Relaxed structures from a DFT study of these cases:
- the reaction Si* + F* + HCl(g) → SiCl* + HF(g) at a top Si atom (originally bonded to 3 O and 1 F) on amorphous SiO2 with 4.1 F per nm²
- the reaction Si* + F* + SiCl4(g) → SiCl* + SiFCl3(g) at a top Si atom (originally bonded to 3 O and 1 F) on amorphous SiO2 with 4.1 F per nm²
- a top Si atom (originally bonded to 3 O and 1 F) carrying 1 Cl (the surface has 1 F fewer) on amorphous SiO2 with 4.1 F per nm²

They can include metastable forms and reference structures, such as a clean host or a free molecule. Learned potentials proposed many of the starting structures, and made any amorphous part.

A slab (ClF5H6O54Si29), relaxed in r2SCAN+rVV10 with the first 43 atoms held:
95
Lattice="12.0481 0 0 -0.1842 12.0409 0 0 0 30" pbc="T T F"
H 6.495 8.504 6
H 1.397 2.37 6.221
H 5.891 4.253 6.189
H 11.44 11.547 6.235
O 0.269 11.591 6.618
O 0.771 2.226 6.933
O 8.161 3.645 7.092
H 10.633 4.226 7.212
Si 6.606 3.958 7.436
Si 6.571 8.685 7.449
Si 0.771 0.764 7.654
O 7.192 10.182 7.744
H 2.94 4.14 7.884
Si 9.444 3.98 8.027
O 5.941 2.668 8.148
O 7.549 7.546 8.092
O 5.076 8.57 8.086
O 2.237 0.405 8.21
O 6.488 5.182 8.481
O 9.145 0.083 8.704
O 11.695 0.874 8.784
O 9.067 5.368 8.81
O 3.884 10.753 8.875
O 9.703 2.679 8.951
Si 7.654 6.183 8.968
Si 7.948 10.878 9.001
Si 3.326 0.06 9.346
Si 10.2 1.178 9.301
Si 2.994 4.342 9.335
Si 4.285 9.267 9.312
Si 5.335 2.545 9.649
O 8.806 9.659 9.647
O 4.435 1.199 9.654
O 2.707 5.875 9.705
O 2.968 8.441 9.835
O 4.384 3.811 9.963
O 1.833 3.47 10.075
O 6.863 11.426 10.101
O 7.36 6.45 10.524
O 5.329 9.28 10.562
Si 2.962 7.071 10.73
O 2.308 11.819 10.685
O 6.532 2.605 10.753
O 10.303 1.106 10.918
Si 9.238 9.623 11.225
O 11.587 3.345 11.379
O 4.44 6.92 11.378
Si 1.152 3.3 11.524
O 8.935 3.236 11.631
O 9.224 8.067 11.609
O 10.679 10.267 11.572
Si 7.018 11.509 11.711
Si 10.34 2.448 11.847
O 1.749 7.087 11.801
Si 7.989 7.059 11.885
Si 5.262 8.244 11.854
Si 7.55 2.476 11.969
O 7.843 0.888 12.121
O 1.635 1.892 12.137
O 8.091 10.369 12.108
Si 2.113 0.347 12.161
O 1.554 4.544 12.48
O 6.699 7.846 12.484
O 5.611 11.349 12.479
O 11.467 6.136 12.735
O 0.69 11.512 12.731
Si 1.043 6.042 12.828
O 8.707 5.996 12.871
O 4.342 8.858 13.022
Si 11.344 10.739 12.987
O 3.43 0.291 13.108
O 10.458 2.08 13.408
O 7.018 2.944 13.421
Si 10.129 6.095 13.661
Si 4.674 11.868 13.711
O 10.249 11.588 13.829
O 11.645 9.414 13.866
O 1.538 6.397 14.318
O 5.676 0.977 14.49
Si 9.962 0.955 14.457
F 10.2 4.789 14.536
O 10.13 7.383 14.633
Si 4.169 9.122 14.601
Si 6.987 1.902 14.676
O 8.377 1.063 14.786
O 4.395 10.702 14.797
Si 11.087 8.584 15.133
O 2.712 8.654 15.085
F 5.257 8.328 15.409
Si 1.749 7.435 15.536
F 10.728 1.183 15.807
F 6.806 2.727 15.992
O 0.309 8.032 15.958
F 10.237 9.503 16.075
Cl 2.557 6.461 17.098

A slab (ClF5H6O54Si29), relaxed in r2SCAN+rVV10 with the first 43 atoms held:
95
Lattice="12.0481 0 0 -0.1842 12.0409 0 0 0 30" pbc="T T F"
H 6.495 8.504 6
H 1.397 2.37 6.221
H 5.891 4.253 6.189
H 11.44 11.547 6.235
O 0.269 11.591 6.618
O 0.771 2.226 6.933
O 8.161 3.645 7.092
H 10.633 4.226 7.212
Si 6.606 3.958 7.436
Si 6.571 8.685 7.449
Si 0.771 0.764 7.654
O 7.192 10.182 7.744
H 2.94 4.14 7.884
Si 9.444 3.98 8.027
O 5.941 2.668 8.148
O 7.549 7.546 8.092
O 5.076 8.57 8.086
O 2.237 0.405 8.21
O 6.488 5.182 8.481
O 9.145 0.083 8.704
O 11.695 0.874 8.784
O 9.067 5.368 8.81
O 3.884 10.753 8.875
O 9.703 2.679 8.951
Si 7.654 6.183 8.968
Si 7.948 10.878 9.001
Si 3.326 0.06 9.346
Si 10.2 1.178 9.301
Si 2.994 4.342 9.335
Si 4.285 9.267 9.312
Si 5.335 2.545 9.649
O 8.806 9.659 9.647
O 4.435 1.199 9.654
O 2.707 5.875 9.705
O 2.968 8.441 9.835
O 4.384 3.811 9.963
O 1.833 3.47 10.075
O 6.863 11.426 10.101
O 7.36 6.45 10.524
O 5.329 9.28 10.562
Si 2.962 7.071 10.73
O 2.308 11.819 10.685
O 6.532 2.605 10.753
O 10.31 1.103 10.915
Si 9.22 9.585 11.229
O 11.585 3.352 11.408
O 4.452 6.925 11.359
Si 1.151 3.283 11.529
O 10.663 10.238 11.539
O 8.945 3.225 11.648
O 9.186 8.028 11.658
Si 7.015 11.497 11.709
Si 10.346 2.432 11.861
O 1.838 7.083 11.862
Si 7.895 7.079 11.91
Si 5.205 8.276 11.86
Si 7.556 2.468 11.969
O 7.839 0.878 12.11
O 1.588 1.847 12.132
O 8.09 10.362 12.109
Si 2.092 0.304 12.17
O 1.56 4.514 12.507
O 6.649 7.945 12.476
O 5.603 11.339 12.472
O 0.708 11.4 12.741
Si 1.36 6.035 13.002
O 8.326 5.996 13.018
O 4.252 8.862 13.024
Si 11.356 10.606 12.972
O 3.416 0.274 13.116
O 11.886 6.504 13.313
O 10.472 1.993 13.405
O 7.057 2.921 13.44
O 11.585 9.186 13.713
Si 4.671 11.864 13.706
O 10.311 11.47 13.87
Si 11.431 7.704 14.327
Si 9.986 0.853 14.443
O 2.236 6.245 14.352
O 5.68 0.976 14.475
Si 8.946 6.061 14.507
Si 4.218 9.123 14.618
O 8.392 0.958 14.748
Si 7.026 1.847 14.669
F 9.738 4.725 14.743
O 9.905 7.346 14.727
O 4.424 10.705 14.805
F 5.395 8.346 15.31
O 2.827 8.642 15.264
F 7.79 6.132 15.556
Si 1.98 7.295 15.571
O 0.396 7.645 15.6
F 10.723 1.106 15.806
F 6.894 2.649 16.005
Cl 2.551 6.494 17.319
